Relaxed surfaces of WSi2N4 (R3m)

Miller indices refer to the conventional cell with roughly a = 2.9 Å, c = 29.9 Å. A slab's termination, or an adsorbate's site, needn't be the most stable one. Unless it was free, the lattice is the bulk crystal's, which may come from another functional.

A (0001) slab (8 N, 4 Si and 2 W atoms), relaxed in r2SCAN+rVV10 with the first 6 atoms held:
14
Lattice="2.8847 0 0 -1.4423 2.4982 0 0 0 31.7767" pbc="T T F"
N 1.442 0.833 12.142
Si 1.442 0.833 13.886
N 0 0 14.393
N 0 1.665 17.383
Si 0 0 17.886
N 0 0 19.633
N 0 0 7.365
Si 1.442 0.833 7.873
N 1.442 0.833 9.619
W 0 0 10.88
W 0 1.665 20.894
N 0 0 22.155
Si 0 0 23.901
N 0 1.665 24.408

A (11-20) slab (32 N, 16 Si and 8 W atoms), relaxed in r2SCAN+rVV10:
56
Lattice="4.9964 0 0 1.6655 10.0134 0 0 0 24.8363" pbc="T T F"
N 4.969 1.254 7.258
N 1.644 8.743 7.264
N 1.661 3.552 7.387
N 3.363 6.471 7.383
W 3.156 10.005 7.453
Si 5.188 2.887 7.577
Si 1.879 7.105 7.574
Si 2.484 3.063 8.747
W 5.727 10.012 8.715
N 2.466 1.264 8.795
N 4.162 3.499 8.82
N 5.845 6.515 8.823
Si 4.169 6.955 8.753
N 4.135 8.752 8.805
W 1.648 0.003 10.249
N 4.961 1.247 10.212
N 1.633 8.77 10.215
Si 5.003 3.005 10.268
N 1.673 3.498 10.265
N 3.351 6.521 10.266
Si 1.684 7.009 10.269
W 4.146 0.003 11.682
N 2.484 1.252 11.7
Si 2.5 3.004 11.69
N 4.167 3.499 11.702
N 5.841 6.521 11.703
Si 4.175 7.013 11.691
N 4.15 8.768 11.7
N 4.982 1.252 13.136
Si 4.998 3.004 13.146
N 1.668 3.499 13.134
N 3.343 6.521 13.133
Si 1.677 7.013 13.145
N 1.652 8.768 13.136
W 1.648 0.003 13.155
W 4.146 0.003 14.587
N 2.463 1.247 14.624
Si 2.504 3.005 14.569
N 4.171 3.498 14.572
N 5.849 6.521 14.571
Si 4.182 7.009 14.567
N 4.131 8.77 14.621
N 4.965 1.264 16.042
N 1.664 3.499 16.016
N 3.346 6.515 16.013
N 1.637 8.752 16.032
Si 4.982 3.063 16.089
Si 1.67 6.955 16.083
W 3.229 10.012 16.121
Si 2.69 2.887 17.259
Si 4.378 7.105 17.262
N 4.159 3.552 17.45
W 5.654 10.005 17.384
N 5.861 6.471 17.453
N 2.471 1.254 17.578
N 4.142 8.743 17.572

A (0 1 -1 17) slab (32 N, 16 Si and 8 W atoms), relaxed in r2SCAN+rVV10 with the first 31 atoms held:
56
Lattice="2.8847 0 0 1.4423 17.3399 0 0 0 30.6426" pbc="T T F"
N 2.885 8.522 11.768
Si 1.442 1.743 12.279
N 1.442 16.036 12.298
Si 2.885 7.453 13.141
N 1.442 10.501 13.124
N 2.885 1.356 13.174
N 1.442 6.482 13.211
W 1.442 12.588 13.191
N 2.885 13.997 13.74
Si 1.442 17.044 13.722
Si 1.442 5.413 14.583
N 2.885 8.461 14.566
W 2.885 10.549 14.634
N 2.885 16.657 14.617
N 2.885 4.443 14.653
N 1.442 11.957 15.183
Si 2.885 15.004 15.164
Si 2.885 3.374 16.026
N 1.442 6.422 16.009
N 1.442 2.403 16.096
W 1.442 8.509 16.077
N 1.442 14.617 16.059
N 2.885 9.918 16.625
Si 1.442 12.964 16.607
N 2.885 0.364 17.539
Si 1.442 1.334 17.469
N 2.885 4.382 17.452
W 2.885 6.47 17.519
N 2.885 12.578 17.502
Si 2.885 10.925 18.049
N 1.442 7.878 18.068
N 1.442 14.635 7.447
Si 2.885 15.63 7.498
N 2.885 12.617 8.91
Si 1.442 13.588 8.85
N 2.885 16.612 8.854
N 1.442 10.563 10.329
Si 2.885 11.533 10.271
N 1.442 14.637 10.254
W 1.442 16.766 10.297
N 1.442 0.734 10.909
Si 1.442 9.491 11.705
N 2.885 12.556 11.684
W 2.885 14.646 11.755
N 1.442 10.536 18.934
N 1.442 2.349 18.957
W 1.442 4.456 18.961
N 2.885 5.844 19.498
Si 1.442 8.889 19.508
W 2.885 2.533 20.378
N 2.885 8.503 20.375
N 1.442 3.819 20.962
Si 2.885 6.856 20.99
N 1.442 6.482 21.815
Si 1.442 4.822 22.542
N 2.885 4.419 23.211

A (0 1 -1 11) slab (24 N, 12 Si and 6 W atoms), relaxed in r2SCAN+rVV10 with the first 21 atoms held:
42
Lattice="2.8847 0 0 1.4423 13.5711 0 0 0 28.9718" pbc="T T F"
W 1.442 6.346 11.857
N 2.885 7.838 12.094
N 1.442 4.291 12.235
N 2.885 10.624 12.385
Si 2.885 1.316 12.9
N 1.442 0.383 13.175
Si 2.885 9.125 13.272
W 2.885 4.659 13.701
N 1.442 6.152 13.938
N 2.885 2.605 14.079
N 1.442 8.938 14.229
Si 2.885 13.201 14.743
N 1.442 12.268 15.018
Si 1.442 7.439 15.115
W 1.442 2.973 15.544
N 2.885 4.466 15.781
N 1.442 0.919 15.922
N 2.885 7.252 16.072
Si 1.442 11.515 16.586
N 2.885 10.582 16.861
Si 2.885 5.753 16.958
Si 1.442 6.384 7.438
N 2.885 5.398 7.638
N 1.442 7.608 8.595
Si 2.885 4.69 9.23
N 1.442 3.758 9.505
W 2.885 8.071 9.964
N 1.442 9.489 10.261
N 2.885 6.004 10.396
Si 1.442 2.998 11.066
N 2.885 2.063 11.326
Si 1.442 10.694 11.419
W 2.885 1.311 17.38
N 1.442 2.78 17.609
N 1.442 12.824 17.823
N 1.442 5.556 17.889
Si 1.442 4.091 18.85
W 2.885 13.304 19.174
N 2.885 1.115 19.469
N 2.885 3.897 19.736
Si 2.885 2.431 20.798
N 1.442 2.176 21.538
